Relaxed structures from a DFT study of one Pb atom on free-standing pristine monolayer GaSe

They can include metastable forms and reference structures, such as a clean host or a free molecule. Learned potentials proposed many of the starting structures, and made any amorphous part.

A slab (Ga32PbSe32), relaxed in r2SCAN+rVV10:
65
Lattice="15.0029 0 0 -7.5014 12.9929 0 0 0 19" pbc="T T F"
Se 1.873 1.122 5.812
Se 5.625 1.103 5.825
Se 9.374 1.103 5.826
Se 13.126 1.121 5.813
Se -0.002 4.348 5.848
Se 3.749 4.361 5.824
Se 7.499 4.355 5.831
Se 11.25 4.36 5.825
Se -1.879 7.602 5.837
Se 1.874 7.602 5.837
Se 5.621 7.602 5.823
Se 9.378 7.601 5.823
Se -3.745 10.845 5.814
Se -0.002 10.847 5.827
Se 3.741 10.845 5.815
Se 7.5 10.859 5.865
Ga -0.002 2.178 7.001
Ga 3.751 2.194 6.984
Ga 7.499 2.185 6.983
Ga 11.248 2.194 6.985
Ga -1.881 5.436 6.993
Ga 1.877 5.435 6.993
Ga 5.622 5.437 6.987
Ga 9.377 5.437 6.987
Ga -3.755 8.688 6.989
Ga -0.002 8.686 6.991
Ga 3.751 8.688 6.988
Ga 7.5 8.673 6.98
Ga -1.876 11.931 6.984
Ga 1.872 11.931 6.985
Ga -5.602 11.956 6.969
Ga 5.599 11.955 6.969
Ga -0.002 2.167 9.44
Ga 3.735 2.178 9.418
Ga 7.499 2.181 9.413
Ga 11.262 2.178 9.419
Ga -1.881 5.43 9.423
Ga 1.876 5.431 9.423
Ga 5.62 5.427 9.419
Ga 9.378 5.428 9.42
Ga 7.499 8.604 9.412
Ga -3.755 8.687 9.423
Ga -0.003 8.683 9.422
Ga 3.75 8.687 9.423
Ga -1.878 11.928 9.418
Ga 1.872 11.928 9.419
Ga -5.562 11.972 9.397
Ga 5.557 11.973 9.397
Se 7.5 10.861 10.454
Se 1.872 1.096 10.622
Se 5.623 1.103 10.569
Se 9.374 1.103 10.569
Se 13.126 1.097 10.621
Se -0.002 4.347 10.577
Se 3.749 4.345 10.579
Se 7.499 4.347 10.573
Se 11.249 4.345 10.579
Se -1.88 7.599 10.578
Se 1.875 7.6 10.577
Se 5.616 7.589 10.592
Se 9.382 7.589 10.593
Se -3.75 10.848 10.596
Se -0.003 10.849 10.579
Se 3.745 10.848 10.595
Pb 7.538 11.655 13.188

A slab (Ga32PbSe32), relaxed in r2SCAN+rVV10:
65
Lattice="15.0029 0 0 -7.5014 12.9929 0 0 0 19" pbc="T T F"
Se 1.887 1.077 5.817
Se 5.63 1.082 5.828
Se 9.372 1.083 5.829
Se -0.003 4.342 5.82
Se 3.746 4.336 5.83
Se 7.5 4.333 5.836
Se 11.251 4.337 5.829
Se -1.879 7.581 5.842
Se 1.87 7.583 5.832
Se 5.62 7.582 5.829
Se 9.381 7.578 5.828
Se -0.002 10.831 5.842
Se 3.74 10.826 5.82
Se 7.513 10.822 5.817
Se 13.132 1.081 5.869
Se -3.758 10.833 5.852
Ga 0.03 2.179 6.974
Ga 3.755 2.168 6.989
Ga 7.498 2.167 6.992
Ga 11.24 2.173 6.985
Ga -1.876 5.413 6.993
Ga 1.872 5.418 6.99
Ga 5.621 5.418 6.988
Ga 9.375 5.418 6.992
Ga -3.756 8.662 6.998
Ga -0.002 8.664 6.997
Ga 3.746 8.664 6.989
Ga 7.502 8.658 6.988
Ga -5.637 11.918 7.005
Ga -1.877 11.917 6.998
Ga 1.877 11.913 6.994
Ga 5.63 11.878 6.973
Ga 0.065 2.206 9.402
Ga 3.733 2.163 9.423
Ga 7.488 2.17 9.425
Ga 11.18 2.208 9.417
Ga -1.877 5.414 9.428
Ga 1.869 5.42 9.423
Ga 5.618 5.42 9.417
Ga 9.367 5.425 9.424
Ga -3.761 8.665 9.428
Ga -0.004 8.666 9.427
Ga 3.744 8.667 9.423
Ga 7.496 8.681 9.423
Ga 5.624 11.836 9.401
Ga -5.647 11.923 9.444
Ga -1.882 11.919 9.428
Ga 1.876 11.913 9.428
Se 13.134 1.08 10.459
Se 1.865 1.089 10.625
Se 5.616 1.091 10.584
Se 9.359 1.085 10.597
Se -0.003 4.338 10.6
Se 3.746 4.335 10.574
Se 7.493 4.337 10.579
Se 11.242 4.347 10.597
Se -1.882 7.581 10.582
Se 1.872 7.583 10.584
Se 5.621 7.583 10.574
Se 9.366 7.586 10.584
Se -3.76 10.834 10.582
Se -0.004 10.834 10.582
Se 3.745 10.828 10.6
Se 7.491 10.836 10.626
Pb 13.85 0.654 13.183

A slab (Ga32PbSe32), relaxed in r2SCAN+rVV10:
65
Lattice="15.0029 0 0 -7.5014 12.9929 0 0 0 19" pbc="T T F"
Se 1.854 1.134 6.308
Se 5.626 1.074 6.332
Se 9.374 1.074 6.333
Se 13.147 1.135 6.308
Se 7.5 4.318 6.317
Se -0.001 4.422 6.346
Se 3.746 4.381 6.317
Se 11.254 4.381 6.318
Se -1.898 7.636 6.373
Se 1.895 7.636 6.372
Se -3.788 10.844 6.406
Se 3.785 10.844 6.405
Se 7.5 10.757 6.363
Se -0.001 10.853 6.413
Se 5.713 7.634 6.61
Se 9.287 7.634 6.61
Ga 3.753 2.197 7.439
Ga 11.247 2.197 7.439
Ga -0.001 2.248 7.468
Ga 7.5 2.161 7.493
Ga 5.642 5.366 7.531
Ga 9.358 5.366 7.532
Ga -1.895 5.471 7.516
Ga 1.892 5.471 7.515
Ga -0.001 8.679 7.547
Ga -1.905 11.924 7.544
Ga 1.902 11.924 7.543
Ga -5.692 11.96 7.475
Ga 5.689 11.959 7.475
Ga -3.748 8.691 7.598
Ga 3.745 8.691 7.598
Ga 7.5 8.801 7.899
Ga 7.5 2.123 9.932
Ga 3.793 2.196 9.864
Ga 11.208 2.195 9.865
Ga -0.001 2.31 9.9
Ga 5.618 5.29 9.941
Ga 9.382 5.29 9.941
Ga -6.038 11.986 9.895
Ga 6.035 11.986 9.895
Ga -1.904 5.484 9.954
Ga 1.901 5.484 9.954
Ga -3.791 8.675 10.014
Ga -0.001 8.682 9.979
Ga 3.788 8.675 10.014
Ga -1.985 11.9 9.974
Ga 1.982 11.9 9.974
Ga 7.5 8.663 10.457
Se 1.877 1.18 11.014
Se 13.124 1.18 11.014
Se 5.595 1.082 11.092
Se 9.405 1.082 11.092
Se 3.715 4.286 11.105
Se 7.5 4.25 11.132
Se 11.285 4.286 11.105
Se -0.001 4.431 11.096
Se 5.521 7.376 11.144
Se 9.479 7.376 11.145
Se -4.016 10.896 11.057
Se -0.001 10.861 11.095
Se 4.014 10.896 11.057
Se -1.881 7.633 11.155
Se 1.879 7.633 11.155
Pb 7.499 12.188 12.629
Se 7.497 9.595 12.692

A slab (Ga32PbSe32), relaxed in r2SCAN+rVV10:
65
Lattice="15.0029 0 0 -7.5014 12.9929 0 0 0 19" pbc="T T F"
Se 1.897 1.19 6.27
Se 13.104 1.19 6.27
Se -3.696 10.786 6.306
Se 3.692 10.785 6.306
Se 5.63 1.095 6.412
Se 9.37 1.095 6.412
Se -0.002 4.377 6.438
Se 3.785 4.416 6.401
Se 7.499 4.381 6.427
Se 11.215 4.415 6.401
Se -0.002 10.823 6.393
Se -1.905 7.602 6.464
Se 1.902 7.601 6.464
Se 5.75 7.706 6.784
Se 9.25 7.705 6.784
Se 7.5 10.9 6.787
Ga -0.001 2.166 7.5
Ga 3.752 2.226 7.518
Ga 11.249 2.225 7.517
Ga -1.881 11.896 7.544
Ga 1.877 11.897 7.544
Ga -5.419 12.066 7.47
Ga 5.416 12.065 7.469
Ga 7.5 2.199 7.562
Ga -1.9 5.433 7.596
Ga 1.896 5.433 7.596
Ga -0.001 8.677 7.588
Ga 5.645 5.414 7.659
Ga 9.355 5.414 7.659
Ga -3.73 8.728 7.672
Ga 3.727 8.728 7.672
Ga 7.5 8.826 8.179
Ga -0.001 2.132 9.941
Ga -5.14 12.077 9.856
Ga 5.133 12.076 9.854
Ga 3.753 2.198 9.954
Ga 7.5 2.174 9.99
Ga 11.248 2.196 9.954
Ga -1.892 5.398 10.025
Ga 1.889 5.398 10.025
Ga -0.002 8.653 10.02
Ga -1.853 11.879 9.987
Ga 1.847 11.879 9.987
Ga 5.597 5.314 10.07
Ga 9.403 5.313 10.07
Ga -3.714 8.685 10.105
Ga 3.71 8.685 10.105
Pb 7.497 11.291 10.551
Ga 7.501 8.461 10.78
Se 1.913 1.131 11.145
Se 5.616 1.075 11.103
Se 9.384 1.075 11.103
Se 13.089 1.128 11.145
Se -0.002 4.285 11.123
Se 3.719 4.274 11.211
Se 7.5 4.282 11.236
Se 11.281 4.273 11.21
Se -1.84 7.554 11.205
Se 1.837 7.554 11.205
Se -0.003 10.821 11.168
Se 5.429 7.384 11.327
Se 9.572 7.382 11.327
Se -3.647 10.838 11.292
Se 3.641 10.838 11.292
Se 7.502 9.897 12.73

A slab (Ga32PbSe32), relaxed in r2SCAN+rVV10:
65
Lattice="15.0029 0 0 -7.5014 12.9929 0 0 0 19" pbc="T T F"
Se -3.546 10.716 6.935
Se 1.852 1.146 7.032
Se 5.672 1.066 7.138
Se -0.019 4.312 7.126
Se 3.74 4.344 7.082
Se 7.498 4.331 7.131
Se 11.239 4.318 7.147
Se -1.849 7.53 7.146
Se 9.351 7.575 7.135
Se 0.045 10.786 7.122
Se 3.685 10.777 7.132
Se 7.37 10.772 7.081
Se 9.377 1.049 7.166
Se 13.08 1.036 7.242
Se 1.863 7.538 7.179
Se 5.594 7.561 7.174
Ga -5.488 11.811 7.822
Ga 3.772 2.153 8.241
Ga -0.032 2.167 8.319
Ga 7.522 2.176 8.303
Ga 11.206 2.173 8.341
Ga -1.879 5.378 8.314
Ga 1.872 5.357 8.302
Ga 5.597 5.378 8.294
Ga 9.365 5.41 8.302
Ga -3.736 8.624 8.251
Ga 3.718 8.64 8.336
Ga 7.474 8.642 8.314
Ga 0.004 8.652 8.32
Ga -1.817 11.912 8.327
Ga 1.855 11.871 8.332
Ga 5.492 11.851 8.382
Ga -4.093 12.509 9.897
Pb -6.954 12.39 10.049
Ga 3.804 2.184 10.665
Ga 7.531 2.18 10.731
Ga -1.904 5.419 10.747
Ga 1.873 5.351 10.743
Ga 5.592 5.371 10.726
Ga 9.363 5.436 10.734
Ga -3.76 8.716 10.679
Ga 11.207 2.179 10.766
Ga -0.043 2.282 10.771
Ga 0 8.625 10.758
Ga 3.701 8.617 10.776
Ga 7.438 8.654 10.753
Ga -1.667 11.805 10.796
Ga 1.836 11.87 10.777
Ga 5.343 11.772 10.878
Se 1.896 1.131 11.834
Se 5.673 1.065 11.844
Se -3.724 10.872 11.78
Se 9.359 1.062 11.917
Se 13.074 1.067 11.882
Se 3.749 4.303 11.924
Se 7.497 4.342 11.891
Se 11.223 4.348 11.914
Se 1.848 7.498 11.907
Se 5.588 7.516 11.888
Se -1.921 7.59 11.869
Se 9.374 7.62 11.853
Se -0.039 4.386 11.967
Se 0.092 10.726 12.037
Se 7.26 10.698 12.047
Se 3.553 10.72 12.065

A slab (Ga32PbSe32), relaxed in r2SCAN+rVV10:
65
Lattice="15.0029 0 0 -7.5014 12.9929 0 0 0 19" pbc="T T F"
Se 1.865 1.153 6.303
Se 9.455 7.506 6.268
Se 5.56 7.552 6.304
Se -3.649 10.795 6.268
Se 5.637 1.082 6.409
Se 9.419 1.058 6.425
Se 3.744 4.335 6.39
Se 7.507 4.321 6.409
Se 11.306 4.258 6.399
Se -1.838 7.557 6.435
Se 0.09 10.817 6.399
Se 0.003 4.296 6.462
Se 1.906 7.593 6.462
Se 13.173 0.911 6.787
Se 7.564 10.791 6.787
Se 3.922 10.873 6.787
Ga 3.735 2.17 7.541
Ga 5.614 5.424 7.541
Ga 9.426 5.381 7.514
Ga 7.529 8.403 7.469
Ga -3.753 8.662 7.498
Ga -1.824 11.883 7.514
Ga -5.388 12.015 7.469
Ga 7.528 2.149 7.56
Ga -1.873 5.386 7.594
Ga 1.885 5.407 7.586
Ga 0.025 8.673 7.594
Ga 11.24 2.149 7.658
Ga 0.067 2.153 7.671
Ga 3.795 8.609 7.671
Ga 1.883 11.929 7.658
Ga 5.769 11.827 8.181
Ga 7.397 8.157 9.855
Ga -3.782 8.679 9.939
Ga -5.242 12.254 9.855
Ga 3.735 2.204 9.984
Ga 7.507 2.162 9.988
Ga -1.898 5.409 10.023
Ga 1.865 5.419 10.018
Ga 5.586 5.408 9.985
Ga 9.4 5.395 9.951
Ga -0.008 8.683 10.023
Ga -1.849 11.898 9.951
Ga 0.039 2.188 10.104
Ga 11.177 2.24 10.069
Ga 3.75 8.616 10.104
Ga 1.773 11.937 10.069
Pb 7.899 10.599 10.551
Ga 5.45 12.011 10.783
Se 5.614 1.08 11.1
Se 7.497 4.342 11.101
Se 9.396 7.523 11.143
Se -1.917 7.603 11.121
Se -3.695 10.838 11.142
Se 9.333 1.108 11.235
Se 3.744 4.335 11.164
Se -0.006 4.376 11.203
Se 11.216 4.387 11.209
Se 1.833 7.56 11.204
Se -0.067 10.83 11.209
Se 1.937 1.172 11.292
Se 13.054 1.352 11.326
Se 5.58 7.481 11.292
Se 3.48 10.755 11.326
Se 6.694 11.292 12.732

A slab (Ga32PbSe32), relaxed in r2SCAN+rVV10:
65
Lattice="15.0029 0 0 -7.5014 12.9929 0 0 0 19" pbc="T T F"
Se 9.576 7.456 6.936
Se 5.558 7.566 7.032
Se 5.624 1.085 7.132
Se 13.138 1.164 7.133
Se 3.734 4.332 7.082
Se 7.539 4.298 7.139
Se 11.311 4.312 7.122
Se -1.82 7.579 7.147
Se 1.881 7.604 7.126
Se 0.004 10.844 7.147
Se -3.76 10.851 7.135
Se 7.484 10.968 7.081
Se 1.875 1.119 7.173
Se 9.406 1.099 7.167
Se 0.03 4.362 7.18
Se 3.767 10.892 7.242
Ga 7.655 8.59 7.82
Ga 5.647 5.4 8.243
Ga 7.503 2.141 8.304
Ga 0.003 2.204 8.336
Ga 3.767 2.207 8.294
Ga 11.276 2.202 8.332
Ga -1.864 5.414 8.32
Ga 1.923 5.445 8.303
Ga 9.405 5.36 8.327
Ga -3.711 8.668 8.252
Ga 0.028 8.682 8.314
Ga 3.731 8.688 8.318
Ga -5.622 11.944 8.313
Ga -1.878 11.922 8.302
Ga 1.846 11.945 8.341
Ga 5.61 12.055 8.383
Ga 7.75 7.036 9.896
Pb 6.42 9.571 10.048
Ga 7.503 2.131 10.732
Ga 3.771 2.216 10.727
Ga 1.93 5.447 10.744
Ga 5.637 5.36 10.665
Ga -3.803 8.642 10.68
Ga -0.02 8.683 10.748
Ga -1.901 11.91 10.734
Ga 0.015 2.231 10.776
Ga 11.267 2.22 10.777
Ga 9.572 5.285 10.797
Ga -1.843 5.431 10.758
Ga 3.627 8.641 10.771
Ga 1.841 11.942 10.766
Ga -5.651 11.968 10.752
Ga 5.605 12.225 10.878
Se 7.541 4.298 11.845
Se 5.595 7.537 11.833
Se 9.351 7.533 11.78
Se 1.912 1.146 11.888
Se 5.614 1.08 11.891
Se 9.386 1.107 11.917
Se 3.774 4.346 11.925
Se 0.058 4.395 11.906
Se -1.908 7.612 11.869
Se -3.788 10.808 11.853
Se -0.029 10.843 11.914
Se 3.738 10.881 11.881
Se 11.386 4.302 12.038
Se 1.809 7.585 11.968
Se 7.493 11.099 12.047
Se 13.122 1.307 12.064

A slab (Ga32PbSe32), relaxed in r2SCAN+rVV10:
65
Lattice="15.0029 0 0 -7.5014 12.9929 0 0 0 19" pbc="T T F"
Se 9.737 7.267 6.666
Se 7.782 10.473 6.714
Se 5.485 7.467 6.852
Se 3.712 4.242 7.047
Se 5.635 1.056 7.103
Se 11.367 4.223 7.091
Se 7.532 4.282 7.062
Se -1.735 7.542 7.086
Se 1.939 7.608 7.15
Se -3.685 10.823 7.141
Se 0.048 10.838 7.149
Se 9.422 1.071 7.243
Se 0.046 4.27 7.192
Se 1.802 1 7.275
Se 13.161 1.009 7.309
Se 3.841 10.964 7.355
Ga 7.716 8.194 7.579
Ga 5.607 5.367 8.144
Ga -3.703 8.562 8.103
Ga 9.473 5.341 8.156
Ga -5.696 11.719 8.188
Ga 3.763 2.121 8.279
Ga 7.493 2.152 8.285
Ga -1.834 5.389 8.283
Ga 1.93 5.406 8.269
Ga 0.061 8.678 8.303
Ga 3.832 8.696 8.278
Ga -1.827 11.905 8.299
Ga 11.297 2.174 8.405
Ga 1.853 11.909 8.418
Ga -0.028 2.151 8.459
Ga 5.044 12.381 8.987
Pb 6.905 10.485 9.502
Ga 7.616 7.926 10.015
Ga -3.778 8.646 10.54
Ga 5.613 5.396 10.582
Ga 9.405 5.449 10.595
Ga 3.769 2.211 10.699
Ga 7.484 2.166 10.714
Ga -1.877 5.464 10.717
Ga 1.918 5.46 10.696
Ga 0.019 8.716 10.73
Ga 3.821 8.716 10.722
Ga -1.91 11.944 10.72
Ga 11.237 2.287 10.844
Ga -5.832 11.945 10.81
Ga -0.064 2.259 10.896
Ga 1.825 11.919 10.856
Ga 5.326 12.332 11.423
Se 5.788 7.589 11.647
Se 9.328 7.646 11.691
Se -3.862 10.807 11.722
Se 7.512 4.377 11.756
Se 1.931 7.621 11.849
Se -1.907 7.651 11.807
Se 1.903 1.142 11.856
Se 5.605 1.105 11.895
Se 9.349 1.135 11.937
Se 3.782 4.369 11.85
Se 0.036 4.473 11.913
Se 11.214 4.486 11.908
Se -0.098 10.84 11.952
Se 3.582 10.762 12.147
Se 13.036 1.554 12.334
Se 7.334 11.251 12.29

A slab (Ga32PbSe32), relaxed in r2SCAN+rVV10:
65
Lattice="15.0029 0 0 -7.5014 12.9929 0 0 0 19" pbc="T T F"
Pb 4.972 11.671 6.144
Se 7.217 10.506 7.144
Se 9.373 1.045 7.836
Se 5.521 7.469 7.808
Se 1.765 7.563 7.825
Se 13.254 1.024 7.932
Se 1.985 1.205 7.893
Se 3.736 4.346 7.911
Se 7.478 4.291 7.857
Se 11.253 4.261 7.861
Se -0.02 4.398 7.855
Se -1.98 7.618 7.912
Se 9.338 7.559 7.892
Se -0.184 10.819 7.882
Se 5.606 1.071 7.974
Se -4.003 10.911 7.99
Se 3.666 10.814 8.36
Ga 7.353 8.679 8.854
Ga 11.264 2.076 9.027
Ga 0.117 2.269 9.026
Ga -1.924 5.426 9.025
Ga 1.848 5.441 9.045
Ga 5.616 5.375 9.049
Ga 9.359 5.363 9.006
Ga 3.658 8.484 9.033
Ga 3.78 2.23 9.135
Ga 7.517 2.151 9.053
Ga -3.854 8.728 9.087
Ga -0.075 8.662 9.051
Ga -2.044 11.885 9.116
Ga 1.64 11.93 9.061
Ga 6.867 12.004 9.137
Ga -5.68 12.206 9.317
Ga 7.501 8.794 11.344
Ga 5.755 11.831 11.307
Ga -1.889 5.408 11.45
Ga 9.373 5.382 11.43
Ga 3.714 8.587 11.449
Ga 11.273 2.115 11.458
Ga 0.037 2.152 11.481
Ga 7.527 2.158 11.491
Ga 1.865 5.433 11.485
Ga 5.653 5.432 11.472
Ga -3.761 8.706 11.517
Ga -0.017 8.662 11.493
Ga 1.809 11.92 11.475
Ga 3.749 2.21 11.566
Ga -1.901 11.877 11.557
Ga -5.433 12.011 11.703
Se 3.785 10.823 12.429
Se 13.161 1.014 12.538
Se 9.311 7.579 12.51
Se -0.018 4.334 12.609
Se 7.513 4.329 12.633
Se 11.249 4.3 12.59
Se -1.898 7.557 12.626
Se 5.673 7.632 12.551
Se 5.647 1.09 12.657
Se 9.398 1.075 12.655
Se 3.767 4.408 12.66
Se 1.845 7.578 12.67
Se 0.002 10.807 12.688
Se 7.595 10.829 12.676
Se 1.883 1.218 12.812
Se -3.654 10.773 12.856

A slab (Ga32PbSe32), relaxed in r2SCAN+rVV10:
65
Lattice="15.0029 0 0 -7.5014 12.9929 0 0 0 19" pbc="T T F"
Se 13.112 1.303 6.936
Se 3.697 10.76 7.033
Se 1.883 1.048 7.132
Se 5.619 1.067 7.132
Se 9.36 1.117 7.137
Se 3.76 4.312 7.149
Se 0.02 4.364 7.146
Se 11.257 4.377 7.121
Se 9.444 7.534 7.132
Se 1.892 7.558 7.126
Se 7.606 10.727 7.081
Se -0.014 10.798 7.083
Se 7.522 4.334 7.168
Se 5.681 7.547 7.24
Se -1.842 7.575 7.18
Se -3.727 10.794 7.173
Ga 5.634 12.065 7.821
Ga 0.018 2.183 8.25
Ga 1.868 11.922 8.243
Ga 3.751 2.143 8.302
Ga 7.474 2.163 8.304
Ga 11.211 2.204 8.325
Ga -1.877 5.408 8.32
Ga 1.899 5.415 8.315
Ga 5.634 5.358 8.341
Ga 9.413 5.402 8.332
Ga -3.725 8.631 8.336
Ga 3.756 8.617 8.319
Ga 0.043 8.673 8.302
Ga -5.604 11.883 8.312
Ga -1.839 11.89 8.294
Ga 7.61 8.56 8.383
Ga 4.334 12.925 9.895
Pb 5.864 10.504 10.047
Ga -0.049 2.118 10.678
Ga 3.73 2.129 10.734
Ga 7.467 2.17 10.732
Ga 1.877 5.373 10.747
Ga 0.049 8.677 10.743
Ga -1.83 11.889 10.726
Ga 1.824 11.932 10.666
Ga 11.23 2.385 10.796
Ga -1.852 5.418 10.758
Ga 5.629 5.356 10.766
Ga 9.425 5.386 10.778
Ga -3.695 8.629 10.776
Ga 3.664 8.551 10.772
Ga -5.595 11.847 10.752
Ga 7.754 8.471 10.878
Se 9.362 1.119 11.846
Se 13.068 1.071 11.778
Se 3.691 10.806 11.833
Se 1.833 1.046 11.854
Se 5.611 1.06 11.891
Se 0.005 4.273 11.868
Se 3.743 4.284 11.913
Se 7.52 4.313 11.916
Se 5.658 7.527 11.885
Se -1.799 7.583 11.906
Se -3.685 10.814 11.888
Se 0.016 10.826 11.924
Se 11.286 4.447 12.038
Se 1.839 7.505 11.968
Se 7.725 10.67 12.045
Se 9.561 7.449 12.064

A slab (Ga32PbSe32), relaxed in r2SCAN+rVV10:
65
Lattice="15.0029 0 0 -7.5014 12.9929 0 0 0 19" pbc="T T F"
Se 4.012 10.416 6.314
Se 7.789 10.751 7.225
Se 3.798 4.279 7.438
Se 5.842 7.41 7.362
Se 1.79 7.499 7.376
Se 13.142 1.076 7.456
Se 0.007 4.252 7.546
Se 7.588 4.252 7.493
Se 9.505 7.515 7.48
Se -1.827 7.568 7.514
Se 0.019 10.888 7.52
Se 1.887 1.083 7.624
Se 5.683 1.08 7.632
Se 11.317 4.231 7.636
Se -3.686 10.844 7.586
Se 9.419 1.05 7.657
Ga 5.629 11.62 7.743
Ga 3.85 8.603 7.933
Ga 7.627 8.669 8.542
Ga 5.697 5.311 8.608
Ga 1.925 5.354 8.596
Ga 0.021 8.723 8.646
Ga 3.789 2.18 8.723
Ga -1.819 5.408 8.704
Ga 9.419 5.372 8.683
Ga -3.685 8.651 8.689
Ga -5.591 11.888 8.72
Ga -0.021 2.11 8.781
Ga 11.311 2.058 8.838
Ga 7.567 2.174 8.785
Ga -1.826 11.902 8.773
Ga 3.706 10.928 8.985
Ga 1.588 12.03 8.986
Ga 3.796 8.905 10.7
Pb 5.883 12.283 10.841
Ga 5.642 5.431 11.021
Ga 1.955 5.47 11.009
Ga 7.595 8.759 10.982
Ga 3.773 2.215 11.148
Ga -1.825 5.479 11.125
Ga 9.384 5.459 11.101
Ga -3.706 8.69 11.12
Ga 0.012 8.773 11.084
Ga 7.539 2.26 11.224
Ga -5.6 11.888 11.169
Ga -1.835 11.921 11.21
Ga 11.324 2.215 11.316
Ga -0.031 2.284 11.253
Ga 1.623 12.137 11.383
Se 5.582 7.726 11.909
Se 2.041 7.73 11.957
Se 3.718 10.969 12.089
Se 9.382 7.62 12.213
Se 1.89 1.109 12.271
Se 5.642 1.131 12.318
Se 3.784 4.413 12.254
Se 0.11 4.497 12.277
Se 7.486 4.465 12.305
Se 11.267 4.457 12.283
Se -1.811 7.633 12.271
Se -3.726 10.841 12.313
Se 7.632 10.742 12.382
Se 9.373 1.287 12.537
Se -0.078 10.792 12.504
Se 13.181 1.462 12.686

A slab (Ga32PbSe32), relaxed in r2SCAN+rVV10:
65
Lattice="15.0029 0 0 -7.5014 12.9929 0 0 0 19" pbc="T T F"
Se 3.552 10.73 6.937
Se 13.159 1.16 7.033
Se 9.339 1.079 7.135
Se 0.026 4.326 7.124
Se 3.771 4.331 7.147
Se 7.511 4.344 7.129
Se 11.27 4.357 7.08
Se 1.856 7.544 7.144
Se 5.659 7.59 7.132
Se -3.679 10.791 7.131
Se -0.038 10.799 7.12
Se 7.641 10.786 7.081
Se 1.93 1.05 7.239
Se 5.633 1.063 7.166
Se -1.856 7.552 7.178
Se 9.416 7.574 7.172
Ga 5.497 11.824 7.822
Ga 11.238 2.166 8.24
Ga 3.743 8.636 8.25
Ga 0.041 2.182 8.318
Ga 3.802 2.186 8.339
Ga 7.49 2.189 8.301
Ga -1.865 5.37 8.3
Ga 1.885 5.392 8.313
Ga 5.646 5.424 8.3
Ga 9.412 5.391 8.291
Ga -3.712 8.654 8.335
Ga 0.004 8.665 8.318
Ga 7.536 8.655 8.312
Ga -1.848 11.884 8.331
Ga 1.821 11.926 8.325
Ga -5.484 11.867 8.382
Ga 4.102 12.52 9.897
Pb 6.963 12.405 10.046
Ga 7.48 2.193 10.729
Ga 11.206 2.198 10.664
Ga -1.865 5.364 10.741
Ga 1.911 5.433 10.745
Ga 5.647 5.45 10.732
Ga 9.417 5.385 10.724
Ga 3.767 8.727 10.678
Ga 3.802 2.192 10.764
Ga 0.051 2.295 10.771
Ga -3.695 8.63 10.774
Ga 0.007 8.639 10.756
Ga 7.571 8.666 10.751
Ga 1.675 11.819 10.795
Ga -1.828 11.882 10.776
Ga -5.334 11.786 10.877
Se 9.337 1.077 11.845
Se 13.114 1.144 11.831
Se 3.73 10.883 11.779
Se 1.936 1.08 11.884
Se 5.651 1.075 11.914
Se 11.261 4.317 11.922
Se 3.787 4.361 11.911
Se 7.513 4.354 11.888
Se -1.841 7.511 11.904
Se 9.421 7.528 11.886
Se 1.928 7.603 11.868
Se 5.636 7.633 11.853
Se 0.046 4.4 11.965
Se -0.083 10.739 12.036
Se 7.75 10.711 12.045
Se -3.545 10.733 12.063

A slab (Ga32PbSe32), relaxed in r2SCAN+rVV10:
65
Lattice="15.0029 0 0 -7.5014 12.9929 0 0 0 19" pbc="T T F"
Se 7.819 10.605 6.512
Se 3.487 10.649 6.693
Se 13.126 1.119 7.023
Se 5.648 1.084 7.109
Se 0.005 4.349 7.136
Se 3.757 4.324 7.096
Se 7.521 4.309 7.105
Se 9.449 7.505 7.093
Se -1.853 7.554 7.094
Se 5.618 7.583 7.143
Se -3.67 10.81 7.063
Se 1.847 1.099 7.237
Se 11.29 4.26 7.232
Se 1.867 7.545 7.157
Se 0.024 10.834 7.18
Se 9.436 1.073 7.272
Ga 5.647 11.438 7.359
Ga 7.582 8.718 8.112
Ga -3.706 8.657 8.244
Ga 3.723 8.718 8.235
Ga -5.657 11.81 8.157
Ga -0.061 2.202 8.349
Ga 3.79 2.176 8.287
Ga 7.493 2.169 8.311
Ga -1.848 5.425 8.32
Ga 1.887 5.381 8.293
Ga 5.638 5.386 8.26
Ga 9.39 5.375 8.293
Ga -0.015 8.642 8.287
Ga 1.969 11.844 8.293
Ga -1.874 11.923 8.285
Ga 11.358 2.095 8.417
Pb 6.55 12.445 9.501
Ga 7.493 8.79 10.581
Ga -5.627 11.841 10.648
Ga 3.779 2.196 10.712
Ga 7.482 2.191 10.738
Ga 1.885 5.41 10.714
Ga 5.624 5.406 10.687
Ga 9.349 5.447 10.706
Ga -3.728 8.681 10.679
Ga -0.025 8.661 10.712
Ga 3.739 8.777 10.707
Ga -1.899 11.938 10.706
Ga -0.104 2.189 10.84
Ga -1.857 5.456 10.755
Ga 1.908 11.859 10.765
Ga 11.34 2.208 10.886
Ga 5.222 12.167 11.641
Se 5.646 7.636 11.727
Se 1.874 1.051 11.76
Se 1.892 7.598 11.819
Se 9.333 7.649 11.767
Se -0.035 10.839 11.843
Se 5.622 1.093 11.902
Se 9.375 1.075 11.856
Se 0.024 4.411 11.936
Se 3.762 4.351 11.89
Se 7.491 4.36 11.894
Se 11.222 4.432 11.905
Se -1.887 7.613 11.905
Se -3.734 10.825 11.862
Se 7.53 10.81 11.972
Se 3.461 10.689 12.308
Se 13.092 1.472 12.488
